Relaxed surfaces of MgPdTeO6 (Pnc2)

Miller indices refer to the conventional cell with roughly a = 5.0 Å, b = 4.6 Å, c = 16.8 Å. A slab's termination, or an adsorbate's site, needn't be the most stable one. Unless it was free, the lattice is the bulk crystal's, which may come from another functional.

A (013) slab (12 Mg, 72 O, 12 Pd and 12 Te atoms), relaxed in r2SCAN with the first 42 atoms held:
108
Lattice="5.0829 0 0 0 21.5224 0 0 0 24.8436" pbc="T T F"
O 4.226 6.21 10.595
O 0.92 9.842 10.584
O 0.856 16.971 10.595
O 4.163 20.603 10.584
O 0.839 2.644 10.668
O 4.244 13.405 10.668
O 1.725 0.171 11.649
O 3.358 10.933 11.649
O 3.465 3.757 11.685
O 1.68 7.381 11.749
O 1.617 14.518 11.685
O 3.403 18.143 11.749
Te 0 2.961 12.401
O 0.856 4.71 12.449
Pd 0 6.533 12.39
Mg 0 10.088 12.363
Te 0 13.722 12.401
O 4.226 15.471 12.449
Pd 0 17.294 12.39
Mg 0 20.849 12.363
O 4.244 1.199 12.454
O 4.163 8.296 12.495
O 0.839 11.96 12.454
O 0.92 19.058 12.495
O 1.617 2.427 13.33
O 1.725 9.565 13.339
O 3.465 13.188 13.33
O 3.358 20.327 13.339
Pd 2.541 0.627 13.416
O 3.403 6.084 13.353
Te 2.541 7.821 13.431
Pd 2.541 11.389 13.416
O 1.68 16.845 13.353
Te 2.541 18.582 13.431
Mg 2.541 4.284 13.472
Mg 2.541 15.045 13.472
O 4.226 3.373 14.102
O 0.92 7.005 14.092
O 0.856 14.134 14.102
O 4.163 17.766 14.092
O 4.244 10.568 14.176
O 0.839 21.329 14.176
O 3.99 15.38 7.525
O 3.703 6.544 8.062
O 3.636 14.179 8.124
O 1.415 17.36 8.09
O 1.394 3.492 8.229
O 1.7 10.167 8.22
O 3.394 20.927 8.222
O 0.845 0.36 8.909
Mg 5.049 2.225 8.919
O 4.096 4.013 8.917
O 0.953 7.506 8.872
Pd 0.079 9.325 8.937
O 4.238 11.133 8.908
O 0.974 14.787 8.931
Te 0.021 16.512 8.926
O 4.13 18.272 8.853
Pd 5.014 20.082 8.948
Te 5.07 5.709 8.965
Mg 0.075 12.979 8.959
O 3.216 1.683 9.626
O 1.87 12.43 9.626
O 3.434 8.924 9.846
Pd 2.413 3.553 9.857
Mg 2.608 7.14 9.887
Te 2.604 10.675 9.859
Pd 2.625 14.309 9.904
O 3.473 16.078 9.942
Mg 2.483 17.881 9.879
O 1.659 19.688 9.862
Te 2.485 21.444 9.854
O 1.639 5.331 9.964
O 3.431 0.94 15.15
O 1.724 18.818 15.144
O 1.63 4.552 15.232
O 3.323 7.984 15.15
O 1.627 11.637 15.161
O 3.388 15.287 15.243
Mg 0.002 7.282 15.778
Te 5.029 0.118 15.937
Mg 5.078 18.066 15.944
O 4.273 19.903 15.947
O 0.863 1.915 15.978
Pd 5.047 3.677 15.975
Te 5.074 10.894 15.958
O 4.172 12.67 15.993
Pd 5.067 14.45 15.954
O 0.892 16.218 15.997
O 0.575 9.097 16.1
O 4.156 5.513 16.184
Mg 2.563 1.397 16.917
Te 2.435 4.979 16.863
Pd 2.628 8.642 16.93
O 3.436 10.407 16.939
Mg 2.458 12.213 16.915
Te 2.567 15.781 16.868
Pd 2.458 19.319 16.881
O 1.584 21.121 16.887
O 3.393 3.282 17.029
O 1.623 14.059 17.033
O 3.378 17.538 16.96
O 1.769 6.761 17.111
O 4.22 0.585 17.545
O 0.827 11.348 17.556
O 0.946 4.149 17.712
O 4.098 14.932 17.671
O 1.023 18.461 17.682

A (100) slab (8 Mg, 48 O, 8 Pd and 8 Te atoms), relaxed in r2SCAN:
72
Lattice="4.5118 0 0 0 16.7335 0 0 0 24.4858" pbc="T T F"
Te 2.314 15.092 7.284
O 1.246 6.015 7.39
O 1.6 13.416 7.477
Mg 2.561 9.918 7.591
O 0.707 9.994 7.806
O 0.917 16.187 7.925
O 1.223 7.16 8.02
O 1.32 2.692 8.218
Pd 2.206 4.507 8.179
O 3.221 11.303 8.713
O 3.28 0.63 8.841
O 3.415 14.627 8.773
O 3.397 8.639 8.855
O 3.495 3.312 8.997
O 3.279 5.888 9.007
Mg 2.278 12.921 9.403
Te 4.496 10.163 9.551
Pd 4.485 16.016 9.649
Te 2.282 1.97 9.743
Pd 2.224 7.338 9.801
Mg 4.464 4.6 10.053
O 0.925 11.689 10.269
O 1.215 14.603 10.394
O 0.997 0.762 10.498
O 1.211 8.963 10.453
O 1.336 3.395 10.715
O 0.972 6.127 10.781
O 3.516 10.392 11.234
O 3.27 13.273 11.18
O 3.285 2.143 11.432
O 3.391 16.069 11.363
O 3.35 7.615 11.516
O 3.392 4.948 11.65
Pd 4.501 11.89 12.041
Te 2.228 14.693 12.028
Mg 2.247 9.183 12.198
Mg 4.502 0.816 12.288
Pd 2.245 3.523 12.444
Te 4.484 6.326 12.458
O 1.136 13.315 12.836
O 1.094 15.982 12.969
O 1.135 7.702 13.123
O 1.029 10.51 13.054
O 1.26 2.026 13.252
O 1.014 4.906 13.306
O 3.228 14.493 13.705
O 3.592 11.762 13.771
O 3.467 0.596 14.033
O 3.253 9.129 13.988
O 3.471 6.236 14.092
O 3.18 3.322 14.216
Mg 2.209 12.967 14.433
Te 0.027 10.337 14.743
Pd 4.48 15.704 14.684
Pd 2.229 7.649 14.837
Te 2.24 1.796 14.935
Mg 0.023 4.554 15.083
O 1.239 11.678 15.488
O 1.024 14.255 15.479
O 1.141 0.272 15.631
O 1.025 8.997 15.644
O 1.159 6.26 15.713
O 0.966 2.937 15.773
O 3.576 11.058 16.268
Pd 4.462 12.874 16.307
O 3.479 15.526 16.466
O 3.173 7.821 16.561
O 2.963 1.627 16.68
Mg 0.305 1.551 16.895
O 3.856 5.049 17.008
O 3.502 14.382 17.096
Te 0.058 6.725 17.201

A (013) slab (12 Mg, 72 O, 12 Pd and 12 Te atoms), relaxed in r2SCAN with the first 36 atoms held:
108
Lattice="5.0829 0 0 0 21.5224 0 0 0 23.8629" pbc="T T F"
O 1.725 3.009 10.668
O 3.465 6.595 10.704
O 3.358 13.77 10.668
O 1.617 17.356 10.704
O 1.68 10.219 10.769
O 3.403 20.98 10.769
Mg 0 2.164 11.382
Te 0 5.798 11.421
Pd 0 9.37 11.409
Mg 0 12.925 11.382
Te 0 16.559 11.421
Pd 0 20.132 11.409
O 0.92 0.373 11.514
O 4.244 4.037 11.474
O 0.856 7.548 11.468
O 4.163 11.134 11.514
O 0.839 14.798 11.474
O 4.226 18.309 11.468
O 1.617 5.264 12.349
O 3.465 16.025 12.349
O 3.358 1.642 12.358
Pd 2.541 3.465 12.435
O 3.403 8.922 12.372
O 1.725 12.403 12.358
Pd 2.541 14.226 12.435
O 1.68 19.683 12.372
Mg 2.541 7.121 12.491
Te 2.541 10.658 12.451
Mg 2.541 17.883 12.491
Te 2.541 21.42 12.451
O 4.226 6.21 13.122
O 0.92 9.842 13.111
O 0.856 16.971 13.122
O 4.163 20.603 13.111
O 0.839 2.644 13.195
O 4.244 13.405 13.195
O 3.812 9.368 7.079
O 1.271 20.13 7.079
O 3.269 2.24 7.211
O 1.814 13.001 7.211
O 1.219 6.6 7.313
O 3.864 17.361 7.313
O 0.724 3.235 7.916
O 1.03 10.34 7.899
O 4.359 13.997 7.916
O 4.053 21.101 7.899
Pd 4.891 1.411 7.952
Mg 4.949 5.115 7.956
O 4.004 6.884 7.989
Te 0.052 8.507 8.021
Pd 0.192 12.173 7.952
Mg 0.134 15.876 7.956
O 1.079 17.645 7.989
Te 5.031 19.268 8.021
O 3.092 4.549 8.577
O 1.99 15.31 8.577
Te 2.374 2.792 8.839
Te 2.708 13.553 8.839
O 1.538 1.032 8.863
Pd 2.352 6.439 8.924
Mg 2.682 10.015 8.916
O 3.545 11.793 8.863
Pd 2.731 17.2 8.924
Mg 2.401 20.777 8.916
O 1.677 8.233 9.088
O 3.406 18.994 9.088
O 4.031 1.967 9.575
O 4.273 9.065 9.643
O 1.052 12.728 9.575
O 0.81 19.827 9.643
O 0.735 5.487 9.699
O 4.348 16.249 9.699
O 1.724 0.125 14.171
O 3.437 3.765 14.169
O 3.359 10.886 14.171
O 1.646 14.526 14.169
O 1.677 7.343 14.26
O 3.406 18.104 14.26
O 4.28 1.206 14.958
Te 5.04 2.949 14.958
O 0.882 4.717 15.021
Pd 5.082 6.503 14.976
O 4.177 8.275 15.027
Mg 0.006 10.127 14.97
O 0.803 11.967 14.958
Te 0.043 13.71 14.958
O 4.201 15.478 15.021
Pd 0.001 17.264 14.976
O 0.906 19.037 15.027
Mg 5.077 20.888 14.97
Pd 2.46 0.623 15.891
O 1.602 2.41 15.903
Mg 2.582 4.243 15.946
Te 2.499 7.83 15.883
Pd 2.623 11.384 15.891
O 3.481 13.171 15.903
Mg 2.501 15.005 15.946
Te 2.584 18.591 15.883
O 1.705 9.59 15.976
O 3.378 20.352 15.976
O 3.44 6.108 16.05
O 1.643 16.87 16.05
O 4.221 3.383 16.568
O 0.862 14.144 16.568
O 0.972 6.989 16.696
O 4.055 10.527 16.699
O 4.11 17.75 16.696
O 1.028 21.288 16.699

A (011) slab (12 Mg, 72 O, 12 Pd and 12 Te atoms), relaxed in r2SCAN with the first 36 atoms held:
108
Lattice="5.0829 0 0 0 17.331 0 0 0 26.953" pbc="T T F"
Pd 2.541 0.779 11.516
Pd 2.541 9.445 11.516
O 1.68 5.106 11.615
O 3.403 13.771 11.615
O 4.163 6.244 11.926
O 0.92 14.91 11.926
O 1.725 7.746 12.184
O 3.358 16.412 12.184
O 0.839 0.337 12.543
Pd 0 4.589 12.544
O 4.244 9.002 12.543
Pd 0 13.255 12.544
O 3.465 1.766 13.023
Te 2.541 6.189 12.975
O 1.617 10.431 13.023
Te 2.541 14.854 12.975
O 0.856 2.947 13.336
O 4.226 11.612 13.336
O 3.403 4.569 13.606
O 1.68 13.235 13.606
O 0.92 5.71 13.909
O 4.163 14.375 13.909
Te 0 1.327 14
Te 0 9.993 14
Mg 2.541 2.971 14.444
O 3.358 7.138 14.441
Mg 2.541 11.636 14.444
O 1.725 15.803 14.441
O 0.839 8.404 14.762
O 4.244 17.069 14.762
O 1.617 1.215 15.066
O 3.465 9.881 15.066
O 4.226 2.393 15.389
Mg 0 6.654 15.437
O 0.856 11.058 15.389
Mg 0 15.32 15.437
O 1.807 6.29 7.169
O 3.276 14.955 7.169
O 2.937 0.377 7.541
O 4.392 7.399 7.457
O 2.146 9.042 7.541
O 0.691 16.064 7.457
Pd 2.166 2.159 7.888
Pd 2.917 10.825 7.888
O 0.479 1.344 8.226
Pd 0.178 5.842 8.17
O 4.604 10.01 8.226
Pd 4.905 14.507 8.17
Te 2.72 7.45 8.418
Te 2.363 16.116 8.418
O 3.673 3.17 8.594
O 1.41 11.835 8.594
O 1.068 3.923 8.766
O 4.015 12.589 8.766
O 3.536 5.834 9.193
O 1.547 14.499 9.193
O 1.077 6.935 9.467
O 4.006 15.601 9.467
Te 5.079 2.476 9.702
Te 0.003 11.141 9.702
Mg 2.616 4.286 10.058
O 3.382 8.329 10.061
Mg 2.467 12.952 10.058
O 1.701 16.995 10.061
O 4.179 0.921 10.394
O 0.904 9.587 10.394
O 1.675 2.397 10.691
O 3.408 11.062 10.691
O 4.279 3.638 10.996
Mg 0.01 7.819 11.044
O 0.804 12.303 10.996
Mg 5.073 16.484 11.044
Pd 2.537 8.265 15.89
Pd 2.546 16.93 15.89
O 1.646 3.965 15.978
O 3.437 12.631 15.978
O 4.129 5.119 16.332
O 0.954 13.785 16.332
O 1.688 6.577 16.56
O 3.395 15.242 16.56
Pd 5.05 3.428 16.884
O 4.2 7.859 16.932
Pd 0.032 12.093 16.884
O 0.883 16.524 16.932
O 3.451 0.579 17.325
O 1.632 9.245 17.325
Te 2.504 5.021 17.383
Te 2.579 13.686 17.383
O 0.836 1.852 17.611
O 4.247 10.517 17.611
O 3.362 3.35 17.924
O 1.721 12.016 17.924
O 0.858 4.464 18.312
O 4.225 13.129 18.312
Te 0.006 0.231 18.432
Te 5.077 8.897 18.432
Mg 2.548 1.748 18.71
Mg 2.535 10.414 18.71
O 3.045 5.788 18.955
O 2.038 14.454 18.955
O 0.736 7.394 19.185
O 4.347 16.059 19.185
Mg 4.894 5.799 19.272
Mg 0.188 14.465 19.272
O 1.574 0.22 19.43
O 3.509 8.886 19.43
O 4.259 1.442 19.609
O 0.824 10.107 19.609

A (001) slab (4 Mg, 24 O, 4 Pd and 4 Te atoms), relaxed in r2SCAN with the first 16 atoms held:
36
Lattice="4.5118 0 0 0 5.0829 0 0 0 29.7477" pbc="T T F"
O 3.287 1.68 11.523
O 1.225 3.403 11.523
O 1.229 0.92 12.704
O 3.283 4.163 12.704
Te 2.256 2.541 12.923
Mg 0 0 14.013
O 3.425 1.725 14.221
O 1.087 3.358 14.221
O 1.107 0.839 15.527
O 3.405 4.244 15.527
Pd 0 2.541 15.687
Te 2.256 0 16.863
O 3.314 1.617 17.032
O 1.198 3.465 17.032
O 1.192 0.856 18.253
O 3.319 4.226 18.253
O 1.101 0.929 7.148
O 3.41 4.154 7.148
Pd 2.256 2.541 7.437
Te 0 0 8.457
O 3.495 1.613 8.648
O 1.017 3.47 8.648
O 1.074 0.853 9.872
O 3.438 4.229 9.872
Mg 0 2.541 10.217
Pd 2.256 0 11.263
Mg 2.256 2.541 18.591
Pd 0 0 19.642
O 3.536 1.697 19.861
O 0.976 3.386 19.861
O 1.079 0.943 21.017
O 3.433 4.139 21.017
Te 0 2.541 21.398
Mg 2.256 0 22.25
O 3.427 1.631 22.593
O 1.084 3.451 22.593
